Relaxed surfaces of MoSi2 (Cccm)

Miller indices refer to the conventional cell with roughly a = 4.5 Å, b = 7.8 Å, c = 9.0 Å. A slab's termination, or an adsorbate's site, needn't be the most stable one. Unless it was free, the lattice is the bulk crystal's, which may come from another functional.

A (001) slab (8 Mo and 16 Si atoms), relaxed in r2SCAN with the first 12 atoms held:
24
Lattice="4.5308 0 0 -2.2654 3.9267 0 0 0 30.3073" pbc="T T F"
Mo 0 0 11.784
Si 2.265 1.297 11.784
Si 0 2.629 11.784
Si 3.408 0.639 14.03
Mo 1.133 1.963 14.03
Si -1.143 3.288 14.03
Mo 0 0 16.277
Si 2.265 1.297 16.277
Si 0 2.629 16.277
Si 1.122 0.639 18.524
Mo -1.133 1.963 18.524
Si 1.143 3.288 18.524
Si 2.301 1.327 7.288
Si -0.036 2.599 7.288
Mo 0 0 7.382
Si 1.12 0.642 9.521
Si 1.146 3.284 9.521
Mo -1.133 1.963 9.577
Mo 0 0 20.741
Si 2.283 1.269 20.775
Si -0.018 2.658 20.775
Mo 1.133 1.963 22.836
Si 3.441 0.636 22.997
Si -1.175 3.29 22.997

A (011) slab (16 Mo and 32 Si atoms), relaxed in r2SCAN:
48
Lattice="4.5308 0 0 0 11.9349 0 0 0 25.445" pbc="T T F"
Si 0.019 1.903 7.386
Si 2.246 7.871 7.386
Si 3.417 4.806 7.457
Si 3.379 10.773 7.457
Mo 2.276 0.969 8.307
Mo 4.52 6.936 8.307
Mo 1.121 4 8.392
Mo 1.145 9.967 8.392
Si 0.008 0.148 9.163
Si 2.257 6.115 9.163
Si 3.355 3.054 9.251
Si 3.441 9.021 9.251
Si 1.118 2.201 10.232
Si 1.148 8.168 10.232
Si 4.506 5.14 10.287
Si 2.29 11.107 10.287
Mo 3.392 1.283 11.225
Mo 3.404 7.25 11.225
Mo 2.257 4.281 11.278
Mo 0.009 10.248 11.278
Si 1.126 0.424 12.222
Si 4.521 3.437 12.222
Si 1.14 6.391 12.222
Si 2.275 9.405 12.222
Si 2.256 2.53 13.223
Si 3.391 5.544 13.223
Si 0.01 8.498 13.223
Si 3.405 11.511 13.223
Mo 4.522 1.687 14.167
Mo 1.126 4.685 14.22
Mo 2.274 7.654 14.167
Mo 1.139 10.652 14.22
Si 2.24 0.828 15.158
Si 3.383 3.767 15.213
Si 0.025 6.795 15.158
Si 3.413 9.734 15.213
Si 1.09 2.914 16.194
Si 1.176 8.881 16.194
Si 2.274 5.82 16.282
Si 4.522 11.787 16.282
Mo 3.386 1.968 17.053
Mo 0.01 4.999 17.138
Mo 3.41 7.935 17.053
Mo 2.255 10.966 17.138
Si 1.152 1.162 17.988
Si 1.113 7.129 17.988
Si 2.284 4.064 18.059
Si 4.512 10.032 18.059

A (131) slab (20 Mo and 40 Si atoms), relaxed in r2SCAN:
60
Lattice="7.849 0 0 -3.9231 9.2685 0 0 0 24.4895" pbc="T T F"
Si -2.548 7.718 7.265
Si 2.564 7.754 7.338
Mo 0.047 7.694 7.385
Si 2.67 0.544 7.922
Si 5.222 0.59 7.887
Si 3.329 5.201 7.859
Mo -1.96 5.271 7.931
Si 0.517 5.285 7.872
Mo 0.049 0.525 7.985
Si 6.514 2.762 8.249
Si 1.362 2.643 8.377
Mo 3.938 2.731 8.452
Si -1.321 7.083 9.53
Si 1.321 7.115 9.471
Mo 3.915 7.106 9.517
Si 6.553 0.021 10.043
Si -0.693 4.625 10.04
Mo 1.905 4.639 9.96
Si 4.573 4.653 10.026
Si 1.31 0.004 10.059
Mo 0.021 9.243 10.095
Si 5.251 2.204 10.535
Mo 0.01 2.19 10.602
Si 2.636 2.19 10.58
Si -2.61 6.537 11.687
Mo -0.004 6.528 11.712
Si 2.596 6.536 11.721
Si 0.654 4.09 12.235
Mo 5.886 4.08 12.245
Si -1.303 8.714 12.239
Mo 3.925 8.714 12.245
Si 3.269 4.07 12.254
Si 1.303 8.714 12.25
Si 1.328 1.624 12.768
Mo 3.927 1.632 12.778
Si 6.533 1.623 12.802
Si 1.287 5.97 13.909
Mo 3.913 5.97 13.887
Si -1.328 5.956 13.954
Si 4.616 3.534 14.45
Si -2.63 8.138 14.446
Mo -0.021 8.185 14.395
Si 2.613 8.156 14.431
Si -0.65 3.507 14.464
Mo 2.018 3.521 14.529
Si 2.602 1.045 15.019
Mo 0.008 1.054 14.972
Si 5.244 1.077 14.959
Mo -0.015 5.429 16.038
Si 2.561 5.516 16.112
Si 5.258 5.398 16.24
Mo 3.874 7.635 16.505
Si 3.406 2.874 16.617
Mo 5.883 2.889 16.558
Si 0.594 2.959 16.63
Si -1.299 7.57 16.603
Si 1.253 7.616 16.568
Mo 3.876 0.466 17.104
Si 1.359 0.406 17.151
Si 6.471 0.442 17.225
